Relaxed structures from a DFT study of the reaction Cl* + H* → HCl(g) (recombinative desorption) at the two atoms of one dimer (Si-Cl and Si-H) on otherwise H-covered Si(001)-2×1, with one C atom just under the site

They can include metastable forms and reference structures, such as a clean host or a free molecule. Learned potentials proposed many of the starting structures, and made any amorphous part.

A slab (CClH47Si111), relaxed in r2SCAN+rVV10 with the first 64 atoms held:
160
Lattice="15.3748 0 0 0 15.3748 0 0 0 25" pbc="T T F"
H 1.922 0.789 6
H 5.766 0.789 6
H 9.609 0.789 6
H 13.453 0.789 6
H 1.922 3.055 6
H 5.766 3.055 6
H 9.609 3.055 6
H 13.453 3.055 6
H 1.922 4.633 6
H 5.766 4.633 6
H 9.609 4.633 6
H 13.453 4.633 6
H 1.922 6.899 6
H 5.766 6.899 6
H 9.609 6.899 6
H 13.453 6.899 6
H 1.922 8.476 6
H 5.766 8.476 6
H 9.609 8.476 6
H 13.453 8.476 6
H 1.922 10.742 6
H 5.766 10.742 6
H 9.609 10.742 6
H 13.453 10.742 6
H 1.922 12.32 6
H 5.766 12.32 6
H 9.609 12.32 6
H 13.453 12.32 6
H 1.922 14.586 6
H 5.766 14.586 6
H 9.609 14.586 6
H 13.453 14.586 6
Si 1.922 1.922 6.968
Si 5.766 1.922 6.968
Si 9.609 1.922 6.968
Si 13.453 1.922 6.968
Si 1.922 5.766 6.968
Si 5.766 5.766 6.968
Si 9.609 5.766 6.968
Si 13.453 5.766 6.968
Si 1.922 9.609 6.968
Si 5.766 9.609 6.968
Si 9.609 9.609 6.968
Si 13.453 9.609 6.968
Si 1.922 13.453 6.968
Si 5.766 13.453 6.968
Si 9.609 13.453 6.968
Si 13.453 13.453 6.968
Si 0 1.922 8.327
Si 3.844 1.922 8.327
Si 7.687 1.922 8.327
Si 11.531 1.922 8.327
Si 0 5.766 8.327
Si 3.844 5.766 8.327
Si 7.687 5.766 8.327
Si 11.531 5.766 8.327
Si 0 9.609 8.327
Si 3.844 9.609 8.327
Si 7.687 9.609 8.327
Si 11.531 9.609 8.327
Si 0 13.453 8.327
Si 3.844 13.453 8.327
Si 7.687 13.453 8.327
Si 11.531 13.453 8.327
Si 11.561 -0.001 9.688
Si 15.328 0.001 9.691
Si 7.656 3.836 9.666
Si 15.359 3.847 9.688
Si 3.902 3.857 9.695
Si 11.562 3.855 9.693
Si 3.901 7.674 9.694
Si 7.656 7.695 9.665
Si 11.565 7.676 9.691
Si 15.359 7.684 9.688
Si 3.861 11.535 9.676
Si 7.646 11.534 9.677
Si 11.56 11.532 9.688
Si 15.327 11.529 9.691
Si 3.863 15.372 9.677
Si 7.647 15.372 9.677
Si 9.591 7.671 10.949
Si 1.911 0.001 10.958
Si 1.947 3.852 10.964
Si 9.588 3.858 10.954
Si 1.947 7.679 10.965
Si 1.911 11.53 10.958
Si 9.598 11.542 10.951
Si 9.598 15.364 10.951
Si 13.439 0.007 11.148
Si 13.463 3.842 11.121
Si 5.809 3.871 11.142
Si 5.808 7.659 11.139
Si 13.464 7.688 11.122
Si 5.75 11.544 11.102
Si 13.438 11.522 11.149
Si 5.752 15.365 11.105
Si 9.588 1.921 12.241
Si 9.593 9.606 12.236
Si 1.917 1.924 12.271
Si 2.041 5.765 12.294
Si 9.45 5.768 12.304
Si 1.917 9.606 12.273
Si 1.907 13.453 12.272
Si 9.589 13.453 12.284
Si 5.744 1.914 12.479
Si 13.482 5.765 12.508
Si 5.735 9.619 12.471
Si 5.752 13.454 12.518
Si 13.432 13.452 12.547
Si 13.433 1.942 12.553
Si 6.095 5.766 12.598
Si 13.433 9.587 12.555
C 7.892 5.77 13.509
Si 7.755 2.02 13.699
Si 11.397 5.763 13.691
Si 7.748 9.525 13.681
Si 0.113 1.936 13.777
Si 3.739 1.92 13.751
Si 11.367 1.953 13.77
Si 0.172 5.765 13.752
Si 3.924 5.767 13.787
Si 0.112 9.595 13.778
Si 3.737 9.61 13.755
Si 11.365 9.571 13.774
Si 0.099 13.452 13.775
Si 3.724 13.453 13.759
Si 7.772 13.453 13.776
Si 11.391 13.45 13.789
Si 8.262 4.178 14.615
Si 8.256 7.365 14.579
Si 10.658 3.913 14.904
Si 10.656 7.607 14.908
Si 0.719 0.005 14.986
Si 3.128 0.003 14.978
Si 10.769 0.022 14.985
Si 8.361 0.076 14.97
Si 0.776 3.855 14.984
Si 3.192 3.854 14.978
Si 0.777 7.675 14.984
Si 3.192 7.678 14.983
Si 0.719 11.526 14.987
Si 3.128 11.529 14.979
Si 8.359 11.455 14.969
Si 10.766 11.504 14.986
H 7.605 4.334 15.941
H 0.192 0.006 16.383
H 3.668 0.002 16.37
H 11.289 0.035 16.384
H 7.827 0.069 16.364
H 3.71 3.801 16.378
H 0.253 3.87 16.383
H 11.029 3.932 16.35
Cl 7.248 7.211 16.398
H 10.991 7.593 16.362
H 0.252 7.66 16.382
H 3.702 7.731 16.384
H 7.817 11.449 16.36
H 0.191 11.525 16.383
H 3.668 11.531 16.371
H 11.285 11.493 16.386

A slab (CH46Si111), relaxed in r2SCAN+rVV10 with the first 64 atoms held:
158
Lattice="15.3748 0 0 0 15.3748 0 0 0 25" pbc="T T F"
H 1.922 0.789 6
H 5.766 0.789 6
H 9.609 0.789 6
H 13.453 0.789 6
H 1.922 3.055 6
H 5.766 3.055 6
H 9.609 3.055 6
H 13.453 3.055 6
H 1.922 4.633 6
H 5.766 4.633 6
H 9.609 4.633 6
H 13.453 4.633 6
H 1.922 6.899 6
H 5.766 6.899 6
H 9.609 6.899 6
H 13.453 6.899 6
H 1.922 8.476 6
H 5.766 8.476 6
H 9.609 8.476 6
H 13.453 8.476 6
H 1.922 10.742 6
H 5.766 10.742 6
H 9.609 10.742 6
H 13.453 10.742 6
H 1.922 12.32 6
H 5.766 12.32 6
H 9.609 12.32 6
H 13.453 12.32 6
H 1.922 14.586 6
H 5.766 14.586 6
H 9.609 14.586 6
H 13.453 14.586 6
Si 1.922 1.922 6.968
Si 5.766 1.922 6.968
Si 9.609 1.922 6.968
Si 13.453 1.922 6.968
Si 1.922 5.766 6.968
Si 5.766 5.766 6.968
Si 9.609 5.766 6.968
Si 13.453 5.766 6.968
Si 1.922 9.609 6.968
Si 5.766 9.609 6.968
Si 9.609 9.609 6.968
Si 13.453 9.609 6.968
Si 1.922 13.453 6.968
Si 5.766 13.453 6.968
Si 9.609 13.453 6.968
Si 13.453 13.453 6.968
Si 0 1.922 8.327
Si 3.844 1.922 8.327
Si 7.687 1.922 8.327
Si 11.531 1.922 8.327
Si 0 5.766 8.327
Si 3.844 5.766 8.327
Si 7.687 5.766 8.327
Si 11.531 5.766 8.327
Si 0 9.609 8.327
Si 3.844 9.609 8.327
Si 7.687 9.609 8.327
Si 11.531 9.609 8.327
Si 0 13.453 8.327
Si 3.844 13.453 8.327
Si 7.687 13.453 8.327
Si 11.531 13.453 8.327
Si 11.559 0 9.69
Si 15.329 0.001 9.69
Si 7.646 3.832 9.656
Si 15.356 3.848 9.69
Si 3.902 3.857 9.695
Si 11.568 3.852 9.688
Si 3.904 7.675 9.694
Si 7.668 7.695 9.67
Si 11.575 7.68 9.691
Si 15.361 7.685 9.688
Si 3.857 11.535 9.677
Si 7.639 11.536 9.672
Si 11.552 11.53 9.693
Si 15.32 11.528 9.694
Si 3.865 15.373 9.68
Si 7.648 15.372 9.678
Si 9.583 3.819 10.923
Si 1.912 0.002 10.958
Si 1.947 3.852 10.963
Si 1.949 7.68 10.964
Si 9.607 7.675 10.957
Si 1.905 11.531 10.958
Si 9.582 11.544 10.95
Si 9.596 15.363 10.956
Si 13.441 0.007 11.146
Si 13.462 3.846 11.128
Si 5.81 3.87 11.141
Si 5.816 7.664 11.138
Si 13.47 7.69 11.127
Si 5.748 11.55 11.102
Si 5.756 15.369 11.11
Si 13.43 11.516 11.159
Si 1.919 1.925 12.272
Si 9.585 1.916 12.25
Si 9.521 5.73 12.261
Si 2.045 5.766 12.292
Si 1.909 9.608 12.271
Si 9.593 9.611 12.258
Si 1.906 13.454 12.273
Si 9.59 13.452 12.285
Si 5.753 1.92 12.489
Si 13.481 5.77 12.516
Si 5.729 9.623 12.472
Si 5.754 13.457 12.523
Si 13.431 13.454 12.546
Si 13.435 1.941 12.551
Si 6.111 5.769 12.588
Si 13.415 9.58 12.573
C 7.924 5.763 13.475
Si 7.76 2.043 13.722
Si 11.4 5.799 13.704
Si 7.72 9.575 13.724
Si 0.114 1.937 13.777
Si 3.741 1.921 13.751
Si 11.372 1.95 13.769
Si 0.177 5.768 13.751
Si 3.934 5.766 13.782
Si 11.346 9.519 13.809
Si 0.106 9.593 13.781
Si 3.73 9.616 13.751
Si 11.393 13.447 13.788
Si 0.098 13.454 13.775
Si 3.723 13.455 13.76
Si 7.776 13.471 13.781
Si 8.6 7.423 14.186
Si 8.302 4.209 14.624
Si 10.697 3.92 14.898
Si 0.719 0.006 14.987
Si 3.128 0.005 14.979
Si 10.776 0.02 14.984
Si 8.37 0.089 14.978
Si 0.779 3.858 14.983
Si 3.195 3.855 14.976
Si 0.781 7.676 14.986
Si 3.196 7.678 14.975
Si 0.715 11.527 14.987
Si 3.124 11.532 14.98
Si 8.389 11.495 14.992
Si 10.795 11.495 14.985
Si 10.726 7.588 15.084
H 7.639 4.432 15.942
H 11.054 3.932 16.347
H 0.192 0.008 16.384
H 3.669 0.003 16.371
H 11.301 0.033 16.381
H 7.837 0.07 16.372
H 3.714 3.805 16.375
H 0.26 3.873 16.383
H 0.265 7.657 16.387
H 3.72 7.733 16.373
H 0.189 11.527 16.385
H 3.667 11.529 16.371
H 7.842 11.477 16.38
H 11.301 11.507 16.39

A slab (CH46Si111), relaxed in r2SCAN+rVV10 with the first 64 atoms held:
158
Lattice="15.3748 0 0 0 15.3748 0 0 0 25" pbc="T T F"
H 1.922 0.789 6
H 5.766 0.789 6
H 9.609 0.789 6
H 13.453 0.789 6
H 1.922 3.055 6
H 5.766 3.055 6
H 9.609 3.055 6
H 13.453 3.055 6
H 1.922 4.633 6
H 5.766 4.633 6
H 9.609 4.633 6
H 13.453 4.633 6
H 1.922 6.899 6
H 5.766 6.899 6
H 9.609 6.899 6
H 13.453 6.899 6
H 1.922 8.476 6
H 5.766 8.476 6
H 9.609 8.476 6
H 13.453 8.476 6
H 1.922 10.742 6
H 5.766 10.742 6
H 9.609 10.742 6
H 13.453 10.742 6
H 1.922 12.32 6
H 5.766 12.32 6
H 9.609 12.32 6
H 13.453 12.32 6
H 1.922 14.586 6
H 5.766 14.586 6
H 9.609 14.586 6
H 13.453 14.586 6
Si 1.922 1.922 6.968
Si 5.766 1.922 6.968
Si 9.609 1.922 6.968
Si 13.453 1.922 6.968
Si 1.922 5.766 6.968
Si 5.766 5.766 6.968
Si 9.609 5.766 6.968
Si 13.453 5.766 6.968
Si 1.922 9.609 6.968
Si 5.766 9.609 6.968
Si 9.609 9.609 6.968
Si 13.453 9.609 6.968
Si 1.922 13.453 6.968
Si 5.766 13.453 6.968
Si 9.609 13.453 6.968
Si 13.453 13.453 6.968
Si 0 1.922 8.327
Si 3.844 1.922 8.327
Si 7.687 1.922 8.327
Si 11.531 1.922 8.327
Si 0 5.766 8.327
Si 3.844 5.766 8.327
Si 7.687 5.766 8.327
Si 11.531 5.766 8.327
Si 0 9.609 8.327
Si 3.844 9.609 8.327
Si 7.687 9.609 8.327
Si 11.531 9.609 8.327
Si 0 13.453 8.327
Si 3.844 13.453 8.327
Si 7.687 13.453 8.327
Si 11.531 13.453 8.327
Si 11.555 0 9.69
Si 15.325 0.002 9.692
Si 7.659 3.836 9.666
Si 15.362 3.845 9.685
Si 3.901 3.855 9.693
Si 11.559 3.853 9.69
Si 3.902 7.674 9.695
Si 7.652 7.696 9.667
Si 11.552 7.676 9.698
Si 15.357 7.685 9.689
Si 3.869 11.532 9.679
Si 7.65 11.534 9.676
Si 11.571 11.535 9.679
Si 15.335 11.53 9.689
Si 3.86 15.371 9.676
Si 7.646 15.372 9.677
Si 9.612 11.56 10.933
Si 1.909 -0.001 10.957
Si 9.593 0.001 10.956
Si 1.947 3.849 10.963
Si 9.592 3.87 10.957
Si 1.946 7.678 10.964
Si 9.578 7.686 10.966
Si 1.917 11.529 10.958
Si 13.464 3.833 11.111
Si 5.806 3.862 11.137
Si 5.806 7.657 11.146
Si 13.456 7.69 11.12
Si 5.76 11.533 11.112
Si 13.444 11.529 11.142
Si 5.75 15.36 11.102
Si 13.434 0.009 11.151
Si 9.575 1.933 12.244
Si 9.567 9.636 12.238
Si 1.912 1.922 12.271
Si 2.039 5.763 12.291
Si 9.408 5.786 12.324
Si 1.923 9.606 12.272
Si 1.907 13.452 12.273
Si 9.587 13.459 12.278
Si 5.74 1.907 12.477
Si 13.497 5.755 12.491
Si 5.753 9.609 12.494
Si 13.45 9.595 12.548
Si 5.751 13.449 12.516
Si 13.425 1.945 12.558
Si 6.086 5.752 12.594
Si 13.431 13.453 12.55
C 7.856 5.735 13.501
Si 3.735 1.917 13.749
Si 7.742 2.004 13.711
Si 11.422 5.708 13.676
Si 7.764 9.478 13.723
Si 0.107 1.934 13.777
Si 11.353 1.962 13.775
Si 0.175 5.762 13.753
Si 3.919 5.762 13.783
Si 0.121 9.597 13.78
Si 3.742 9.607 13.756
Si 11.388 9.654 13.771
Si 7.769 13.44 13.771
Si 0.1 13.451 13.776
Si 3.724 13.451 13.759
Si 11.385 13.464 13.787
Si 10.432 7.626 14.442
Si 8.215 4.172 14.623
Si 8.168 7.317 14.713
Si 10.612 3.909 14.919
Si 0.717 0.004 14.987
Si 3.126 0.001 14.978
Si 10.76 0.029 14.986
Si 8.353 0.058 14.969
Si 3.188 3.849 14.976
Si 0.773 3.851 14.985
Si 0.773 7.673 14.984
Si 3.188 7.673 14.979
Si 8.333 11.445 14.979
Si 0.723 11.528 14.99
Si 3.131 11.526 14.98
Si 10.737 11.544 15.009
H 7.569 4.373 15.951
H 0.189 0.004 16.384
H 3.665 0.002 16.37
H 7.819 0.05 16.364
H 11.283 0.035 16.385
H 3.706 3.799 16.376
H 0.249 3.869 16.383
H 11.005 3.952 16.357
H 0.245 7.658 16.381
H 3.702 7.721 16.38
H 0.193 11.523 16.386
H 3.67 11.531 16.372
H 7.809 11.476 16.376
H 11.279 11.515 16.398
